Relaxed point defects in MgHgS2 (P-4m2)

Each is one defect in a periodic cell, named by the atoms that it adds and removes. Nearby atoms may have rearranged, and its site needn't be the most stable one. Unless it was free, the lattice is the bulk crystal's, which may come from another functional.

One S vacancy (Hg12Mg12S23, charge +2), relaxed in r2SCAN:
47
Lattice="8.2424 -4.1212 5.7113 4.1212 8.2424 -5.7113 -4.1212 8.2424 5.7113" pbc="T T T"
Hg 6.294 6.102 -2.843
S 2.082 4.1 -1.352
S 6.181 4.112 -1.289
S 2.038 8.17 -1.29
S 6.187 8.178 -1.301
S 2.042 12.436 -1.307
Mg 4.114 4.148 0.003
Mg 8.243 4.099 0.016
Mg 4.117 8.263 0.013
Mg 4.119 12.342 0
Mg -0.027 8.245 0.067
Mg 8.243 8.227 0.063
Mg -0.008 12.366 0.074
S 8.237 2.046 1.326
S 4.089 2.057 1.29
S 4.154 6.196 1.312
S 8.256 6.157 1.346
S 0.033 10.304 1.342
S 4.088 10.306 1.316
S 0.025 6.186 1.374
S 0.041 14.421 1.388
Hg 10.296 2.041 2.79
Hg 6.176 2.087 2.815
Hg 2.154 6.252 2.845
Hg 6.119 10.283 2.826
Hg 6.141 6.187 2.899
Hg 2.07 10.304 2.898
Hg 2.548 2.046 3.224
Hg 9.811 6.181 3.263
S 6.117 -0.02 4.35
S -2.038 8.266 4.343
S 6.187 4.103 4.393
S 2.059 4.171 4.382
S 2.057 8.245 4.402
S 6.217 8.262 4.394
S 6.144 12.393 4.353
Mg 8.219 0.484 5.317
Mg 8.237 11.88 5.329
Mg 4.128 4.153 5.724
Mg -0.007 8.216 5.699
Mg 4.135 8.253 5.68
S 4.086 2.078 7.025
S 0.01 6.167 7.003
S 4.137 6.209 7.016
Hg 6.15 2.085 8.481
Hg 2.085 6.182 8.481
Hg 6.185 6.189 8.49

One S vacancy (Hg12Mg12S23, charge -2), relaxed in r2SCAN:
47
Lattice="8.2424 -4.1212 5.7113 4.1212 8.2424 -5.7113 -4.1212 8.2424 5.7113" pbc="T T T"
Hg 2.144 6.284 -2.776
Hg 6.179 6.359 -2.668
S 6.131 8.487 -1.411
S 2.103 12.145 -1.388
S 2.081 4.133 -1.319
S 6.166 4.147 -1.303
S 2.052 8.28 -1.254
Mg 8.233 4.178 0.029
Mg 0.012 8.245 0.028
Mg 4.139 8.229 -0.023
Mg 8.154 8.284 -0.049
Mg 0.089 12.283 -0.048
Mg 4.088 12.367 0
Mg 4.124 4.076 0.075
Mg 0.095 4.245 0.115
S 8.229 6.252 1.287
S 4.131 2.046 1.414
S 8.301 2.101 1.358
S 4.097 6.175 1.359
S -0.013 10.285 1.384
S 4.099 10.288 1.356
S 0.061 14.292 1.353
S -0.049 6.272 1.454
Hg 10.935 5.487 1.936
Hg 1.381 2.7 1.985
Hg 6.249 6.149 2.808
Hg 6.192 10.25 2.809
Hg 6.185 2.02 2.854
Hg -2.076 10.283 2.91
Hg 2.065 10.313 2.909
Hg 2.066 6.1 2.967
Hg -2.105 6.029 3.065
S 6.151 12.33 4.338
S 6.191 4.116 4.413
S 6.204 8.223 4.409
S 2.056 8.255 4.448
S 6.256 -0.029 4.501
S 2.055 4.095 4.478
S -2.139 8.26 4.506
Mg 4.114 4.132 5.721
Mg 4.147 8.288 5.737
Mg -0.011 8.273 5.792
Mg 8.128 12.227 5.785
S 4.169 2.08 7.066
S -0.035 6.183 7.087
S 4.133 6.208 7.055
Hg 2.047 6.215 8.572

One S vacancy (Hg12Mg12S23, charge -1, atomic moments summing to 0.6 μB), loosely relaxed in r2SCAN:
47
Lattice="8.2424 -4.1212 5.7113 4.1212 8.2424 -5.7113 -4.1212 8.2424 5.7113" pbc="T T T"
Mg 4.068 8.203 -5.559
Hg 2.639 10.159 -3.439
Hg 2.046 6.203 -2.747
Hg 6.186 6.292 -2.713
S 2.086 8.311 -1.354
S 6.159 8.438 -1.422
S 2.095 12.202 -1.41
S 2.036 4.067 -1.259
S 6.175 4.13 -1.293
Mg 8.233 4.139 0.046
Mg 0.04 8.24 -0.019
Mg 4.145 8.258 -0.036
Mg 0.069 12.337 -0.036
Mg 4.122 4.101 0.062
Mg 0.036 4.173 0.13
S 4.135 6.205 1.333
S 8.295 6.221 1.307
S -0.005 10.293 1.348
S 4.139 10.317 1.349
S 4.066 2.056 1.396
S 8.254 2.055 1.36
S -0.009 6.227 1.408
S 0.012 14.363 1.386
Hg 1.434 2.202 2.221
Hg 6.272 6.172 2.816
Hg 6.134 2.035 2.862
Hg 2.113 6.145 2.941
Hg 2.075 10.32 2.868
Hg 6.209 10.303 2.874
Hg -2.092 6.106 2.994
S 2.031 4.031 4.323
S 6.193 4.119 4.397
S 6.2 8.238 4.409
S 2.045 8.261 4.423
S 6.203 12.386 4.447
S 6.242 -0.037 4.475
S -2.137 8.263 4.491
Mg 4.069 0.026 5.673
Mg -0.004 4.126 5.671
Mg 4.081 4.095 5.654
Mg 4.128 8.252 5.724
Mg -0.018 8.266 5.768
S 4.109 6.16 7.017
S 4.145 2.076 7.052
S -0.023 6.17 7.059
Hg 6.161 6.139 8.566
Hg 2.049 6.193 8.562

One Mg vacancy (Hg12Mg11S24, charge -2), relaxed in r2SCAN:
47
Lattice="8.2424 -4.1212 5.7113 4.1212 8.2424 -5.7113 -4.1212 8.2424 5.7113" pbc="T T T"
Hg 6.061 6.176 -2.969
Hg 2.216 6.151 -2.932
Hg 2.213 10.333 -2.931
S 2.058 8.241 -1.351
S 2.051 4.134 -1.324
S 6.177 4.133 -1.328
S 6.191 8.234 -1.341
S 2.05 12.354 -1.331
Mg -0.005 4.096 0.027
Mg 4.11 4.11 -0.007
Mg 8.265 4.12 -0.03
Mg 0.016 8.243 -0.018
Mg 4.12 8.238 -0.035
Mg 8.239 8.244 0.001
Mg -0.009 12.391 0.017
S 0.005 2.001 1.22
S 0.002 14.485 1.211
S 4.125 2.067 1.34
S 8.254 2.064 1.331
S -0.016 6.188 1.325
S 4.121 6.181 1.322
S 8.252 6.179 1.327
S -0.017 10.3 1.317
S 4.138 10.296 1.308
Hg 1.921 2.049 2.772
Hg 2.061 10.326 2.828
Hg 6.198 2.024 2.85
Hg 2.04 6.167 2.858
Hg 6.213 6.201 2.855
Hg 6.189 10.456 2.928
Hg -2.054 6.315 2.967
Hg -2.053 10.18 2.961
S 6.178 -0.011 4.388
S 2.068 4.107 4.395
S 6.177 4.119 4.389
S 2.069 8.25 4.382
S 6.169 8.25 4.376
S -2.116 8.248 4.502
S 6.239 12.363 4.493
Mg -0.015 4.136 5.706
Mg 4.124 4.122 5.741
Mg 4.128 8.24 5.729
Mg -0.021 8.25 5.695
S 0.02 6.189 7.037
S 4.13 2.052 7.053
S 4.128 6.187 7.057
Hg 2.042 6.033 8.639

One interstitial S atom (Hg12Mg12S25, charge -2), relaxed in r2SCAN:
49
Lattice="8.2424 -4.1212 5.7113 4.1212 8.2424 -5.7113 -4.1212 8.2424 5.7113" pbc="T T T"
Hg 2.165 10.244 -2.819
Hg 6.276 6.197 -2.709
S 2.013 4.119 -1.39
S 6.243 4.196 -1.37
S 2.058 8.189 -1.313
S 2.047 12.354 -1.338
S 6.14 8.2 -0.683
Mg 4.107 4.263 -0.138
Mg 4.128 12.237 -0.051
Mg 8.326 4.124 -0.018
Mg 0.204 0.007 0.172
Mg 3.998 8.243 0.196
Mg 8.307 8.231 0.164
S 4.325 2.275 1.085
S -0.16 2.239 1.219
S 0.04 10.297 1.241
S -0.172 14.244 1.182
S 8.21 2.07 1.268
S -0.008 6.198 1.28
S 3.954 6.135 1.388
S 8.296 6.106 1.389
S 4.059 10.329 1.436
S 2.164 -0.039 1.71
Hg 6.126 6.143 2.681
Hg 10.305 2.033 2.762
Hg 6.089 2.115 2.786
Hg -2.018 6.196 2.887
Hg 1.982 10.305 2.907
Hg 6.217 10.373 2.863
Hg 1.934 6.154 2.955
Hg 2.126 1.951 3.06
S 6.102 8.191 4.247
S -2.015 8.317 4.199
S 6.101 0.057 4.316
S 2.086 4.005 4.342
S 6.176 4.15 4.372
S 1.98 8.25 4.382
S 6.318 12.368 4.456
Mg 8.17 0.07 5.605
Mg 8.148 8.176 5.573
Mg 4.089 8.278 5.638
Mg 4.137 4.147 5.709
Mg 8.228 4.115 5.67
Mg -0.085 8.254 5.829
S 0.351 6.006 6.811
S 4.113 6.238 6.959
S 4.172 2.125 7.069
Hg 6.179 6.211 8.413
Hg 2.044 6.13 8.616

One interstitial S atom (Hg12Mg12S25, charge -1, atomic moments summing to 0.7 μB), relaxed in r2SCAN:
49
Lattice="8.2424 -4.1212 5.7113 4.1212 8.2424 -5.7113 -4.1212 8.2424 5.7113" pbc="T T T"
Hg 2.143 10.244 -2.828
Hg 6.251 6.199 -2.744
S 2.028 4.109 -1.4
S 6.224 4.187 -1.354
S 2.055 12.355 -1.356
S 2.071 8.192 -1.324
S 6.139 8.187 -0.846
Mg 4.098 4.258 -0.112
Mg 8.306 4.125 -0.011
Mg 4.097 12.238 -0.023
Mg 0.205 0.002 0.117
Mg 8.292 8.217 0.132
Mg 4.016 8.229 0.172
S -0.112 2.226 1.245
S 4.278 2.266 1.154
S 0.038 10.292 1.248
S 8.222 2.067 1.279
S 0.008 6.191 1.271
S -0.082 14.259 1.253
S 4.006 6.148 1.402
S 8.286 6.119 1.381
S 4.08 10.301 1.431
S 2.166 0.018 1.649
Hg 10.304 2.036 2.771
Hg 6.13 2.102 2.807
Hg -2.029 6.173 2.83
Hg 6.156 6.154 2.756
Hg 1.953 6.176 2.921
Hg 1.982 10.302 2.893
Hg 6.216 10.363 2.888
Hg 2.1 2.056 2.99
S -2.023 8.292 4.153
S 6.116 0.038 4.332
S 6.128 8.211 4.305
S 2.06 4.052 4.379
S 6.179 4.137 4.384
S 1.98 8.247 4.403
S 6.305 12.36 4.474
Mg 8.199 0.067 5.603
Mg 8.194 8.182 5.601
Mg 4.136 4.129 5.711
Mg 8.242 4.114 5.667
Mg 4.087 8.273 5.651
Mg -0.091 8.257 5.78
S 0.199 6.009 6.94
S 4.131 2.093 7.047
S 4.072 6.222 6.96
Hg 6.162 6.212 8.398
Hg 2.072 6.128 8.629

One interstitial Hg atom (Hg13Mg12S24, charge +2), relaxed in r2SCAN:
49
Lattice="8.2424 -4.1212 5.7113 4.1212 8.2424 -5.7113 -4.1212 8.2424 5.7113" pbc="T T T"
Hg 6.144 6.085 -3.207
Hg 1.933 10.259 -2.532
S 6.281 4.187 -1.503
S 2.043 4.118 -1.311
S 2.055 8.111 -1.277
S 2.053 12.421 -1.297
S 6.194 7.94 -1.217
Mg 4.24 4.155 -0.226
Mg 8.248 4.112 -0.049
Mg 4.084 8.097 0.071
Mg 8.298 8.123 0.103
Mg 4.078 12.448 0.064
S 4.431 2.041 1.051
S -0.242 2.028 1.214
S 4.128 10.273 1.191
Hg 2.107 2.038 1.307
S 8.173 2.041 1.256
S 4.227 6.032 1.314
S -0.102 6.129 1.273
S 0.027 10.301 1.3
S -0.115 14.439 1.26
S 8.348 6.085 1.396
Hg 2.055 6.222 2.491
Hg 10.193 2.018 2.791
Hg 6.14 10.242 2.776
Hg -2.006 10.335 2.818
Hg 2.094 10.297 2.818
Hg 6.267 6.181 2.873
Hg 6.325 2.086 2.998
S 2.155 8.146 4.182
S 6.088 -0.027 4.321
Hg 2.047 2.031 4.304
S 6.181 8.238 4.338
S 6.113 12.317 4.259
S 6.167 4.137 4.406
S -2.079 8.255 4.365
S 2.066 4.366 4.482
Mg 0.115 8.178 5.461
Mg 8.135 0.004 5.593
Mg 4.116 8.224 5.636
Mg 8.134 12.309 5.56
Mg 8.217 4.107 5.728
Mg 8.201 8.233 5.692
Mg 4.172 4.203 5.797
S 4.101 2.043 6.969
S 0.047 6.29 6.983
S 4.156 6.251 7.062
Hg 2.093 6.151 8.53
Hg 6.114 2.072 8.553

S in place of one Mg atom (Hg12Mg11S25, charge +2), loosely relaxed in r2SCAN:
48
Lattice="8.2424 -4.1212 5.7113 4.1212 8.2424 -5.7113 -4.1212 8.2424 5.7113" pbc="T T T"
Hg 2.099 6.231 -2.847
Hg 2.117 10.28 -2.846
Hg 6.124 6.17 -2.74
S 2.137 4.157 -1.281
S 2.045 8.256 -1.32
S 6.137 8.275 -1.33
S 2.076 12.343 -1.266
S 6.331 4.118 -1.242
Mg 8.216 8.209 -0.069
Mg 4.225 4.119 0.03
Mg 0.042 4.265 -0.039
Mg 4.093 8.264 0.016
Mg 4.154 12.356 0.04
Mg 8.391 4.116 0.107
S 4.094 2.049 1.323
S 8.288 2.024 1.327
S 4.114 6.195 1.325
S 8.298 6.206 1.329
S 0.008 2.299 1.363
S 0.029 6.257 1.37
S 0.014 10.258 1.387
S 4.09 10.314 1.39
S 0.022 14.209 1.378
Hg 6.218 9.952 2.675
Hg 6.184 2.101 2.788
Hg 6.197 6.131 2.786
Hg 2.05 2.101 2.858
Hg 2.124 6.195 2.906
Hg 2.048 10.309 2.968
S 6.2 0.048 4.393
S 2.056 4.131 4.408
S 6.189 4.117 4.353
S -2.533 8.233 4.446
S 1.871 8.229 4.441
S 6.134 8.183 4.406
S 6.582 12.342 4.427
Mg 4.137 4.102 5.649
Mg 4.009 8.266 5.64
Mg 8.217 4.138 5.697
Mg 8.222 8.121 5.679
S 8.214 12.354 5.667
Mg -0.185 8.221 5.797
S 4.135 2.041 6.979
S 4.108 6.179 6.966
S -0.065 6.158 7.089
Hg 6.191 1.671 8.364
Hg 2.058 6.544 8.359
Hg 6.132 6.593 8.353

S in place of one Mg atom (Hg12Mg11S25, charge +4), relaxed in r2SCAN:
48
Lattice="8.2424 -4.1212 5.7113 4.1212 8.2424 -5.7113 -4.1212 8.2424 5.7113" pbc="T T T"
Hg 6.577 6.17 -2.52
S 2.166 4.09 -1.328
S 6.35 4.062 -1.254
S 6.16 8.274 -1.289
S 2.084 12.397 -1.3
S 2.045 8.243 -1.202
Mg 4.245 4.165 0.016
Mg 4.161 12.305 0.009
Mg 8.407 4.102 0.123
Mg -0.05 8.249 0.104
Mg 4.128 8.268 0.083
S -0.008 1.637 1.217
S 0.068 6.05 1.237
S -0.001 14.881 1.226
S 8.253 1.999 1.305
S 4.151 2.053 1.264
S 4.141 6.197 1.343
S 8.244 6.207 1.319
S 0.056 10.438 1.276
S 4.109 10.323 1.402
Hg 6.225 9.942 2.675
Hg 2.091 6.22 2.83
Hg 6.186 2.119 2.851
Hg 6.148 6.136 2.882
Hg 2.031 10.269 2.901
Hg 2.425 2.067 3.017
Hg 9.903 2.105 3.129
Hg 9.884 6.135 3.139
S 2.026 4.131 4.335
S 6.197 0.009 4.401
S 6.203 4.112 4.403
S 1.832 8.219 4.376
S 6.147 8.229 4.435
S -2.526 8.256 4.457
S 6.598 12.37 4.497
Mg 8.304 -0.167 5.606
Mg 4.098 4.124 5.626
Mg 3.975 8.25 5.577
Mg 8.237 8.416 5.645
Mg 4.124 0.018 5.706
Mg -0.214 8.226 5.742
S 4.077 6.192 6.928
S 4.123 2.094 6.997
S -0.054 6.15 7.008
Hg 6.229 1.643 8.239
Hg 6.15 6.606 8.2
Hg 2.057 6.597 8.303
S 4.118 4.127 11.412

S in place of one Mg atom (Hg12Mg11S25, charge -2), loosely relaxed in r2SCAN:
48
Lattice="8.2424 -4.1212 5.7113 4.1212 8.2424 -5.7113 -4.1212 8.2424 5.7113" pbc="T T T"
Hg 2.219 10.277 -2.957
Hg 2.183 6.073 -2.949
Hg 6.209 6.043 -2.727
S 2.032 8.197 -1.389
S 2.045 12.349 -1.348
S 2.107 4.117 -1.249
S 6.227 8.223 -1.234
S 6.23 4.041 -1.11
Mg 4.074 8.156 -0.079
Mg 8.3 8.181 0.027
Mg 0.047 8.277 0.005
Mg 4.075 12.402 0.006
Mg 0.006 12.493 0.014
Mg 0.067 4.113 0.099
Mg 4.123 4.085 0.113
Mg 8.417 4.019 0.158
S 3.964 10.237 1.185
S 0.102 2.055 1.325
S 0.034 10.367 1.294
S 4.112 2.04 1.439
S 0.009 6.227 1.355
S 4.135 6.18 1.385
S 8.254 6.157 1.378
S 8.196 1.951 1.465
S 0.157 14.414 1.452
Hg 6.195 10.211 2.405
Hg 1.951 2.053 2.933
Hg 2.056 6.174 2.897
Hg 6.232 6.275 2.931
Hg 2.045 10.382 2.924
Hg 6.149 2.03 2.953
Hg -1.891 10.219 2.989
Hg -1.944 6.317 3.085
S 5.605 12.391 3.693
S 6.199 8.394 4.322
S 6.214 4.153 4.407
S 2.042 8.259 4.415
S 6.252 -0.051 4.452
S 2.083 4.148 4.491
S -2.149 8.304 4.51
S 6.669 11.947 5.423
Mg 4.175 4.14 5.748
Mg -0.065 8.274 5.726
Mg 4.151 8.295 5.669
S 4.299 2.037 7
S -0.017 6.22 7.024
S 4.317 6.246 6.976
Hg 2.24 6.353 8.382

S in place of one Mg atom (Hg12Mg11S25, charge +1, atomic moments summing to 0.7 μB), relaxed in r2SCAN:
48
Lattice="8.2424 -4.1212 5.7113 4.1212 8.2424 -5.7113 -4.1212 8.2424 5.7113" pbc="T T T"
Hg 2.118 6.207 -2.784
Hg 2.134 10.279 -2.772
Hg 6.1 6.156 -2.709
S 2.024 8.241 -1.258
S 6.17 8.253 -1.267
S 2.1 4.136 -1.207
S 6.338 4.091 -1.21
S 2.027 12.357 -1.216
Mg 4.215 4.105 0.05
Mg 4.096 8.248 0.03
Mg 4.124 12.382 0.048
Mg 8.439 4.112 0.057
Mg 0.016 4.181 0.063
S 4.082 2.035 1.345
S 8.322 2.044 1.325
S 8.338 6.177 1.331
S 0.011 6.234 1.388
S 4.126 6.184 1.351
S -0.01 10.257 1.388
S 4.078 10.314 1.367
S 0.01 2.248 1.479
S 0.012 14.229 1.493
Hg 6.221 9.993 2.659
Hg 6.207 2.089 2.768
Hg 6.239 6.136 2.79
Hg 2.039 2.082 2.924
Hg 2.104 6.177 2.906
Hg 2.035 10.323 2.941
S 6.479 12.378 4.114
S -2.443 8.258 4.159
S 6.233 0.036 4.379
S 6.186 4.109 4.351
S 1.884 8.241 4.431
S 6.158 8.201 4.389
S 2.056 4.149 4.455
Mg 4.035 8.296 5.625
Mg 4.148 -0.053 5.655
Mg 4.146 4.122 5.676
Mg 8.194 4.121 5.727
Mg -0.207 8.245 5.74
Mg 8.193 8.187 5.777
S 4.135 6.227 6.938
S 4.157 2.027 6.953
S -0.102 6.204 7.067
Hg 2.05 6.519 8.323
Hg 6.136 6.545 8.441
Hg 6.178 1.735 8.451
S 4.066 4.126 10.993

S in place of one Mg atom (Hg12Mg11S25, charge +3, atomic moments summing to 0.7 μB), loosely relaxed in r2SCAN:
48
Lattice="8.2424 -4.1212 5.7113 4.1212 8.2424 -5.7113 -4.1212 8.2424 5.7113" pbc="T T T"
Hg 6.251 6.214 -2.694
S 2.161 4.144 -1.331
S 6.319 4.129 -1.278
S 2.048 8.261 -1.28
S 6.143 8.291 -1.305
S 2.09 12.367 -1.291
Mg 0.07 4.147 -0.071
Mg 8.226 8.217 -0.052
Mg 4.231 4.137 0.021
Mg 4.101 8.257 0.039
Mg 4.161 12.336 0.023
Mg 8.347 4.117 0.127
S 8.247 2.008 1.311
S 4.116 2.059 1.31
S 0.057 6.181 1.307
S 4.132 6.193 1.335
S 8.277 6.208 1.336
S 0.05 10.354 1.335
S 0.002 14.474 1.347
S 0.008 2.149 1.421
S 4.087 10.314 1.387
Hg 6.203 9.887 2.637
Hg 6.173 2.114 2.834
Hg 6.187 6.119 2.826
Hg 2.141 2.098 2.888
Hg 10.173 2.139 2.93
Hg 2.118 6.202 2.873
Hg 10.256 6.155 2.918
Hg 2.055 10.294 2.964
S 6.206 0.025 4.405
S 2.045 4.136 4.378
S 6.191 4.115 4.387
S 1.859 8.223 4.414
S 6.14 8.193 4.423
S -2.531 8.163 4.516
S 6.605 12.262 4.538
Mg 4.114 4.096 5.642
Mg 3.995 8.248 5.611
Mg 8.24 8.251 5.646
Mg 8.214 4.15 5.734
S 8.229 12.277 5.716
Mg -0.175 8.23 5.793
S 4.127 2.048 6.988
S 4.088 6.171 6.961
S -0.064 6.154 7.055
Hg 6.217 1.646 8.288
Hg 2.044 6.61 8.313
Hg 6.15 6.626 8.25

S in place of one Mg atom (Hg12Mg11S25, charge -1, atomic moments summing to 0.7 μB), loosely relaxed in r2SCAN:
48
Lattice="8.2424 -4.1212 5.7113 4.1212 8.2424 -5.7113 -4.1212 8.2424 5.7113" pbc="T T T"
Hg 2.188 6.087 -2.867
Hg 6.124 6.095 -2.764
Hg 2.167 10.338 -2.822
S 2.077 4.091 -1.262
S 2.043 8.206 -1.347
S 6.199 8.223 -1.26
S 2.06 12.382 -1.291
S 6.202 4.094 -1.157
S 10.968 4.091 -0.216
Mg 0.036 8.237 0.019
Mg 4.084 8.199 -0.029
Mg 4.114 12.368 0.012
Mg 0.021 4.072 0.052
Mg 4.104 4.099 0.087
Mg 8.369 4.108 0.132
Mg 0.02 12.408 0.052
S 0.013 6.17 1.333
S 0.047 10.309 1.332
S 4.046 10.266 1.289
S 0.006 2.044 1.352
S 4.127 2.037 1.398
S 8.271 2.006 1.384
S 4.127 6.184 1.376
S 8.269 6.206 1.384
S 0.07 14.415 1.378
Hg 6.26 10.081 2.515
Hg 1.982 2.007 2.854
Hg 6.208 2.062 2.879
Hg 2.052 6.16 2.89
Hg 6.216 6.2 2.886
Hg -1.91 6.319 3.034
Hg -1.891 10.184 3.004
Hg 2.051 10.36 2.961
S 5.673 12.373 3.817
S 6.227 -0.051 4.381
S 2.072 4.104 4.436
S 6.212 4.127 4.403
S 2.054 8.231 4.422
S 6.218 8.31 4.37
S -2.144 8.263 4.516
Mg 4.167 -0.036 5.702
Mg 4.148 4.118 5.718
Mg -0.056 8.26 5.706
Mg 4.154 8.267 5.684
S 4.292 2.038 7.004
S -0.052 6.195 7.036
S 4.296 6.204 6.993
Hg 2.157 6.447 8.238

S in place of one Hg atom (Hg11Mg12S25, charge +4), loosely relaxed in r2SCAN:
48
Lattice="8.2424 -4.1212 5.7113 4.1212 8.2424 -5.7113 -4.1212 8.2424 5.7113" pbc="T T T"
S 6.203 8.622 -1.733
S 1.998 8.213 -1.365
S 2.04 4.033 -1.343
S 2.016 12.444 -1.341
S 6.155 4.057 -1.207
Mg 4.042 8.419 -0.084
Mg 4.063 12.265 -0.064
Mg 4.028 4.267 -0.036
Mg 8.255 4.102 0.06
Mg 0.118 4.154 0.089
Mg 0.093 16.389 0.064
S 4.179 6.339 1.21
S 8.207 6.255 1.218
S 8.206 2.011 1.325
S -0.068 6.22 1.332
S 0.026 10.325 1.308
S 4.144 10.335 1.37
S 0.007 14.398 1.42
S 3.785 2.06 1.718
S 0.33 2.049 1.76
Hg 2.069 6.715 2.502
Hg 2.145 13.865 2.573
S 2.089 2.073 2.839
Hg 6.194 6.316 2.81
Hg 10.259 1.969 2.861
Hg 2.031 10.285 2.855
Hg 6.164 10.335 2.978
Hg 9.81 6.215 3.137
Hg 6.634 1.976 3.258
S 2.064 3.809 3.948
S 6.178 4.185 4.282
S 6.147 8.248 4.407
S -2.082 8.312 4.387
S 6.311 -0.168 4.463
S 1.988 8.255 4.46
S 6.242 12.369 4.546
Mg 4.2 4.03 5.649
Mg 4.27 0.109 5.714
Mg 8.181 4.16 5.701
Mg -0.103 8.081 5.705
Mg 4.094 8.197 5.712
Mg 8.195 8.275 5.72
S 4.083 6.087 6.929
S 4.043 2.082 7.041
S 0.121 6.055 7.014
Hg 6.167 6.159 8.413
Hg 6.084 2.161 8.563
Hg 2.205 5.996 8.587

S in place of one Hg atom (Hg11Mg12S25, charge +2), loosely relaxed in r2SCAN:
48
Lattice="8.2424 -4.1212 5.7113 4.1212 8.2424 -5.7113 -4.1212 8.2424 5.7113" pbc="T T T"
S 6.202 8.426 -1.733
S 2.025 8.238 -1.386
S 2.047 4.08 -1.292
S 2.068 12.4 -1.345
S 6.108 4.068 -1.222
Mg 4.065 8.359 -0.083
Mg 8.222 4.16 0.021
Mg 0.013 8.267 0.023
Mg 0.057 4.066 0.099
Mg 4.028 4.219 0.062
S 8.225 6.286 1.236
S 8.195 2.089 1.34
S 0.036 6.182 1.311
S 4.128 6.313 1.271
S 0.03 10.324 1.322
S 4.136 10.349 1.296
S -0.052 14.362 1.326
S 0.075 1.906 1.423
S 3.786 1.935 1.633
Hg 2.034 13.988 2.636
S 2.064 1.937 2.782
Hg 6.178 6.262 2.797
Hg 2.087 10.267 2.822
Hg 10.273 1.995 2.874
Hg 10.139 6.217 2.919
Hg 2.075 6.272 2.885
Hg -1.997 10.284 2.851
Hg 6.178 10.287 2.855
Hg 6.579 2.043 3.247
S 6.257 -0.107 4.435
S 6.199 4.212 4.375
S 2.122 4.253 4.403
S -2.082 8.21 4.355
S 6.136 8.254 4.382
S 6.158 12.339 4.423
S 1.987 8.315 4.46
Mg 4.171 0.118 5.643
Mg 0.04 4.15 5.659
Mg 4.145 4.192 5.726
Mg -0.097 8.126 5.709
Mg 8.216 8.218 5.654
Mg 4.083 8.269 5.722
Mg 8.248 12.257 5.666
S 4.095 2.108 7
S 0.03 6.145 7.095
S 4.178 6.232 7.055
Hg 6.186 2.05 8.479
Hg 2.17 6.06 8.545

S in place of one Hg atom (Hg11Mg12S25, charge +3, atomic moments summing to 0.7 μB), loosely relaxed in r2SCAN:
48
Lattice="8.2424 -4.1212 5.7113 4.1212 8.2424 -5.7113 -4.1212 8.2424 5.7113" pbc="T T T"
Mg 4.181 8.203 -5.639
S 6.229 8.482 -1.662
S 2.017 8.226 -1.352
S 2.037 4.045 -1.315
S 2.036 12.431 -1.329
S 6.145 4.067 -1.227
Mg 4.102 8.373 -0.105
Mg 8.248 4.105 0.043
Mg 4.035 4.178 0.026
Mg 0.072 4.106 0.094
S 8.217 6.245 1.235
S 4.169 6.298 1.223
S 8.215 2.023 1.334
S -0.064 6.206 1.321
S 0.014 10.325 1.321
S 4.148 10.328 1.332
S -0.018 14.402 1.385
S 0.167 2.036 1.627
S 3.887 2.046 1.669
Hg 2.062 6.626 2.561
Hg 2.112 13.945 2.594
Hg 6.187 6.287 2.814
Hg 2.056 10.292 2.832
Hg 10.275 1.986 2.891
S 2.086 2.062 2.85
Hg 6.175 10.329 2.924
Hg 9.937 6.219 3.062
Hg 6.572 1.996 3.214
S 2.093 3.953 4.056
S 6.184 4.185 4.317
S 6.268 -0.138 4.449
S -2.08 8.289 4.406
S 6.151 8.252 4.394
S 1.996 8.265 4.453
S 6.223 12.357 4.504
Mg 0.004 4.054 5.623
Mg 4.155 4.058 5.643
Mg 4.189 0.09 5.675
Mg 8.203 4.156 5.712
Mg 4.102 8.207 5.715
Mg 8.205 8.262 5.708
Mg -0.089 8.16 5.752
S 4.071 2.079 7.026
S 0.098 6.087 7.015
S 4.096 6.108 6.959
Hg 6.169 6.156 8.472
Hg 6.103 2.141 8.569
Hg 2.171 6.037 8.584

S in place of one Hg atom (Hg11Mg12S25, charge +1, atomic moments summing to 0.7 μB), loosely relaxed in r2SCAN:
48
Lattice="8.2424 -4.1212 5.7113 4.1212 8.2424 -5.7113 -4.1212 8.2424 5.7113" pbc="T T T"
Hg 6.129 5.819 -3.028
Hg 2.052 6.17 -2.786
S 6.398 8.257 -1.606
S 2.039 8.293 -1.367
S 2.059 4.1 -1.282
S 2.017 12.389 -1.333
S 6.102 4.036 -1.247
Mg 4.108 8.289 -0.098
Mg 8.206 4.165 0.013
Mg 12.299 4.15 -0.011
Mg 0.008 8.315 0.011
Mg 0.016 4.142 0.058
Mg 4.045 4.119 0.091
S -0.083 2.067 1.289
S 8.227 2.102 1.344
S 0.001 6.246 1.311
S 4.111 6.248 1.265
S 8.174 6.254 1.281
S 4.143 10.292 1.271
S 0 10.362 1.334
S -0.062 14.439 1.322
S 4.058 1.822 1.623
S 2.326 1.668 2.802
Hg -2.044 6.197 2.845
Hg 10.276 6.248 2.797
Hg 6.138 6.273 2.829
Hg 2.089 10.244 2.793
Hg 6.185 10.303 2.839
Hg 2.042 6.185 2.88
Hg -2.039 10.291 2.868
Hg 6.47 2.12 3.137
S 6.242 -0.035 4.386
S 2.071 4.191 4.379
S 6.167 4.234 4.409
S -2.106 8.248 4.404
S 2.005 8.282 4.423
S 6.119 8.279 4.394
S 6.12 12.347 4.382
Mg 0.003 4.099 5.631
Mg 4.244 0.082 5.737
Mg 4.082 4.189 5.716
Mg -0.067 8.102 5.694
Mg 4.071 8.279 5.734
Mg 8.192 8.271 5.681
S 4.119 2.119 7.027
S 0.002 6.096 7.057
S 4.142 6.231 7.058
Hg 2.105 6.123 8.554
